Relaxed crystal structures

Ag3GaBr4 (Pm-3m), relaxed in r2SCAN+rVV10:
{"group": "Pm-3m", "cell": {"a": 5.827}, "sites": [["Ga", "1a", 0, 0, 0], ["Ag", "3c", 0, 0.5, 0.5], ["Br", "3d", 0.5, 0, 0], ["Br", "1b", 0.5, 0.5, 0.5]]}

LiAg3Br4 (Pm-3m), relaxed in r2SCAN+rVV10:
{"group": "Pm-3m", "cell": {"a": 5.703}, "sites": [["Li", "1a", 0, 0, 0], ["Ag", "3c", 0, 0.5, 0.5], ["Br", "3d", 0.5, 0, 0], ["Br", "1b", 0.5, 0.5, 0.5]]}

Ag3AuBr4 (Pm-3m), relaxed in r2SCAN+rVV10:
{"group": "Pm-3m", "cell": {"a": 5.725}, "sites": [["Au", "1a", 0, 0, 0], ["Ag", "3c", 0, 0.5, 0.5], ["Br", "3d", 0.5, 0, 0], ["Br", "1b", 0.5, 0.5, 0.5]]}

Li3AgBr4 (Pm-3m), relaxed in r2SCAN+rVV10:
{"group": "Pm-3m", "cell": {"a": 5.578}, "sites": [["Ag", "1a", 0, 0, 0], ["Li", "3c", 0, 0.5, 0.5], ["Br", "3d", 0.5, 0, 0], ["Br", "1b", 0.5, 0.5, 0.5]]}

Ag3CuBr4 (Pm-3m), relaxed in r2SCAN+rVV10:
{"group": "Pm-3m", "cell": {"a": 5.651}, "sites": [["Cu", "1a", 0, 0, 0], ["Ag", "3c", 0, 0.5, 0.5], ["Br", "3d", 0.5, 0, 0], ["Br", "1b", 0.5, 0.5, 0.5]]}

NaAg3Br4 (Pm-3m), relaxed in r2SCAN+rVV10:
{"group": "Pm-3m", "cell": {"a": 5.765}, "sites": [["Na", "1a", 0, 0, 0], ["Ag", "3c", 0, 0.5, 0.5], ["Br", "3d", 0.5, 0, 0], ["Br", "1b", 0.5, 0.5, 0.5]]}

LiAgBr2 (P4/mmm), relaxed in r2SCAN+rVV10:
{"group": "P4/mmm", "cell": {"a": 3.996, "c": 5.66}, "sites": [["Ag", "1a", 0, 0, 0], ["Li", "1d", 0.5, 0.5, 0.5], ["Br", "1c", 0.5, 0.5, 0], ["Br", "1b", 0, 0, 0.5]]}

NaAgBr2 (P4/mmm), relaxed in r2SCAN+rVV10:
{"group": "P4/mmm", "cell": {"a": 4.101, "c": 5.796}, "sites": [["Ag", "1a", 0, 0, 0], ["Na", "1d", 0.5, 0.5, 0.5], ["Br", "1c", 0.5, 0.5, 0], ["Br", "1b", 0, 0, 0.5]]}
